Relaxed crystal structures

Na2TiOS2 (P21/c), relaxed in r2SCAN+rVV10:
{"group": "P2_1/c", "cell": {"a": 6.797, "b": 13.502, "c": 5.716, "beta": 113.34}, "sites": [["Na", "4e", 0.105, 0.1386, 0.0444], ["Na", "4e", 0.2859, 0.5566, 0.1493], ["Ti", "4e", 0.478, 0.1833, 0.6574], ["O", "4e", 0.4812, 0.7063, 0.1399], ["S", "4e", 0.1341, 0.144, 0.5556], ["S", "4e", 0.308, 0.5571, 0.6486]]}

PbTiO3 (P4mm), relaxed in r2SCAN+rVV10:
{"group": "P4mm", "cell": {"a": 3.876, "c": 4.21}, "sites": [["Pb", "1a", 0, 0, 0], ["Ti", "1b", 0.5, 0.5, 0.5386], ["O", "1b", 0.5, 0.5, 0.1194], ["O", "2c", 0.5, 0, 0.6236]]}

TiSn2O4 (P42/mbc), relaxed in r2SCAN+rVV10:
{"group": "P4_2/mbc", "cell": {"a": 8.484, "c": 5.897}, "sites": [["Ti", "4d", 0, 0.5, 0.25], ["Sn", "8h", 0.147, 0.1617, 0], ["O", "8g", 0.6639, 0.1639, 0.25], ["O", "8h", 0.0978, 0.6206, 0]]}

TiSn2O4 (Pbam), relaxed in r2SCAN+rVV10:
{"group": "Pbam", "cell": {"a": 8.797, "b": 8.134, "c": 5.901}, "sites": [["Ti", "4f", 0, 0.5, 0.249], ["Sn", "4g", 0.1564, 0.1491, 0], ["Sn", "4h", 0.8273, 0.1361, 0.5], ["O", "8i", 0.6599, 0.1688, 0.2503], ["O", "4g", 0.0954, 0.625, 0], ["O", "4h", 0.3837, 0.1015, 0.5]]}

Tl2TiO3 (Pnma), relaxed in r2SCAN+rVV10:
{"group": "Pnma", "cell": {"a": 12.401, "b": 3.741, "c": 9.631}, "sites": [["Ti", "4c", 0.0963, 0.25, 0.0438], ["Tl", "4c", 0.3462, 0.25, 0.2436], ["Tl", "4c", 0.0969, 0.75, 0.3711], ["O", "4c", 0.9493, 0.25, 0.9489], ["O", "4c", 0.1554, 0.25, 0.2173], ["O", "4c", 0.1997, 0.25, 0.9169]]}

Tl2TiOS2 (P21/c), relaxed in r2SCAN+rVV10:
{"group": "P2_1/c", "cell": {"a": 7.39, "b": 13.741, "c": 6.174, "beta": 107}, "sites": [["Tl", "4e", 0.0649, 0.1363, 0.0747], ["Tl", "4e", 0.2775, 0.5626, 0.1559], ["Ti", "4e", 0.4896, 0.1841, 0.7497], ["O", "4e", 0.454, 0.7509, -0.0204], ["S", "4e", 0.1778, 0.1475, 0.638], ["S", "4e", 0.3518, 0.5423, 0.6983]]}

K2TiOS2 (P21/c), relaxed in r2SCAN+rVV10:
{"group": "P2_1/c", "cell": {"a": 7.466, "b": 14.372, "c": 6.186, "beta": 114.08}, "sites": [["K", "4e", 0.1079, 0.1371, 0.0505], ["K", "4e", 0.2901, 0.5739, 0.1456], ["Ti", "4e", 0.476, 0.1837, 0.7089], ["O", "4e", 0.4832, 0.7341, 0.0447], ["S", "4e", 0.161, 0.1401, 0.5745], ["S", "4e", 0.3265, 0.5609, 0.6612]]}

Tl6Ti2O7 (C2/m), relaxed in r2SCAN+rVV10:
{"group": "C2/m", "cell": {"a": 22.81, "b": 3.629, "c": 7.483, "beta": 104.72}, "sites": [["Ti", "4i", 0.2958, 0, 0.9255], ["Tl", "4i", 0.4439, 0, 0.7886], ["Tl", "4i", 0.9258, 0, 0.2112], ["Tl", "4i", 0.3117, 0, 0.4116], ["O", "4i", 0.213, 0, -0.0041], ["O", "4i", 0.3782, 0, -0.0055], ["O", "4i", 0.2713, 0, 0.6803], ["O", "2a", 0, 0, 0]]}

Tl6Ti2O6S (C2/m), relaxed in r2SCAN+rVV10:
{"group": "C2/m", "cell": {"a": 23.594, "b": 3.77, "c": 7.569, "beta": 103.06}, "sites": [["Ti", "4i", 0.2914, 0, 0.9192], ["Tl", "4i", 0.4302, 0, 0.766], ["Tl", "4i", 0.91, 0, 0.2073], ["Tl", "4i", 0.3067, 0, 0.4042], ["O", "4i", 0.2186, 0, 1.0223], ["O", "4i", 0.37, 0, 0.9936], ["O", "4i", 0.2695, 0, 0.6782], ["S", "2a", 0, 0, 0]]}

Tl6Ti2O6Se (C2/m), relaxed in r2SCAN+rVV10:
{"group": "C2/m", "cell": {"a": 23.999, "b": 3.802, "c": 7.586, "beta": 102.57}, "sites": [["Ti", "4i", 0.2899, 0, 0.9174], ["Tl", "4i", 0.426, 0, 0.7611], ["Tl", "4i", 0.9051, 0, 0.204], ["Tl", "4i", 0.3054, 0, 0.4032], ["O", "4i", 0.2201, 0, 0.0278], ["O", "4i", 0.367, 0, 0.9912], ["O", "4i", 0.2686, 0, 0.6774], ["Se", "2a", 0, 0, 0]]}

Y2Ti2O5S2 (I4/mmm), relaxed in r2SCAN+rVV10:
{"group": "I4/mmm", "cell": {"a": 3.762, "c": 22.89}, "sites": [["Y", "4e", 0, 0, 0.3336], ["Ti", "4e", 0, 0, 0.0785], ["O", "8g", 0, 0.5, 0.0993], ["O", "2a", 0, 0, 0], ["S", "4e", 0, 0, 0.205]]}

BaTiO3 (R3m), relaxed in r2SCAN+rVV10:
{"group": "R3m", "cell": {"a": 5.655, "c": 6.954}, "sites": [["Ba", "3a", 0, 0, 0], ["Ti", "3a", 0, 0, 0.4878], ["O", "9b", 0.1641, 0.3282, 0.3472]]}

SrTiO3 (R3m), relaxed in r2SCAN:
{"group": "R3m", "cell": {"a": 5.528, "c": 6.779}, "sites": [["Sr", "3a", 0, 0, 0], ["Ti", "3a", 0, 0, 0.4974], ["O", "9b", 0.1666, 0.3332, 0.3437]]}

Tl4TiO4 (Pnma), relaxed in r2SCAN+rVV10:
{"group": "Pnma", "cell": {"a": 14.121, "b": 3.633, "c": 16.196}, "sites": [["Ti", "4c", 0.0378, 0.25, 0.0727], ["Tl", "4c", 0.1766, 0.25, 0.2625], ["Tl", "4c", 0.4195, 0.25, 0.1951], ["Tl", "4c", 0.2628, 0.75, 0.0715], ["Tl", "4c", 0.3309, 0.75, 0.3804], ["O", "4c", 0.9542, 0.25, 0.9675], ["O", "4c", 0.1564, 0.25, 0.1177], ["O", "4c", 0.9536, 0.25, 0.1538], ["O", "4c", 0.3016, 0.75, 0.2335]]}

Tl6Ti2O6S (C2/m), relaxed in r2SCAN:
{"group": "C2/m", "cell": {"a": 23.632, "b": 3.839, "c": 7.851, "beta": 102.02}, "sites": [["Ti", "4i", 0.2875, 0, 0.9094], ["Tl", "4i", 0.4322, 0, 0.7726], ["Tl", "4i", 0.9038, 0, 0.1835], ["Tl", "4i", 0.3071, 0, 0.4134], ["O", "4i", 0.2235, 0, 0.0438], ["O", "4i", 0.3654, 0, 0.9801], ["O", "4i", 0.2652, 0, 0.6774], ["S", "2a", 0, 0, 0]]}

Tl6Ti2O6S (P21/m), relaxed in r2SCAN+rVV10:
{"group": "P2_1/m", "cell": {"a": 23.521, "b": 3.775, "c": 7.53, "beta": 106}, "sites": [["Ti", "2e", 0.2186, 0.25, 0.9437], ["Ti", "2e", 0.1344, 0.75, 0.0907], ["Tl", "2e", 0.234, 0.25, 0.4282], ["Tl", "2e", 0.1187, 0.75, 0.6042], ["Tl", "2e", 0.3579, 0.25, 0.8113], ["Tl", "2e", 0.3416, 0.75, 0.2525], ["Tl", "2e", 0.5124, 0.25, 0.2638], ["Tl", "2e", 0.0109, 0.25, 0.7923], ["O", "2e", 0.1446, 0.25, 0.0345], ["O", "2e", 0.2082, 0.75, 0.9991], ["O", "2e", 0.2986, 0.25, 1.0319], ["O", "2e", 0.0546, 0.75, 0.0038], ["O", "2e", 0.1963, 0.25, 0.6979], ["O", "2e", 0.1567, 0.75, 0.3366], ["S", "2e", 0.4318, 0.75, 0.0518]]}

Tl6Ti2O6S (Pmmn), relaxed in r2SCAN+rVV10:
{"group": "Pmmn", "origin": 2, "cell": {"a": 3.738, "b": 23.299, "c": 7.553}, "sites": [["Ti", "4e", 0.25, 0.0421, 0.8922], ["Tl", "4e", 0.25, 0.0551, 0.3597], ["Tl", "4e", 0.25, 0.1748, 0.6357], ["Tl", "4e", 0.75, 0.1634, 0.09], ["O", "4e", 0.25, 0.968, 0.0389], ["O", "4e", 0.25, 0.1197, 0.911], ["O", "4e", 0.25, 0.0212, 0.6653], ["S", "2b", 0.75, 0.25, 0.8101]]}

Tl4TiO3S (P21/m), relaxed in r2SCAN+rVV10:
{"group": "P2_1/m", "cell": {"a": 15.306, "b": 3.794, "c": 7.421, "beta": 106.85}, "sites": [["Ti", "2e", 0.066, 0.25, 0.9316], ["Tl", "2e", 0.0883, 0.25, 0.4113], ["Tl", "2e", 0.2808, 0.25, 0.8031], ["Tl", "2e", 0.2559, 0.75, 0.2492], ["Tl", "2e", 0.5191, 0.25, 0.2679], ["O", "2e", 0.9503, 0.25, 0.0144], ["O", "2e", 0.1895, 0.25, 0.0242], ["O", "2e", 0.0315, 0.25, 0.6815], ["S", "2e", 0.395, 0.75, 0.0499]]}
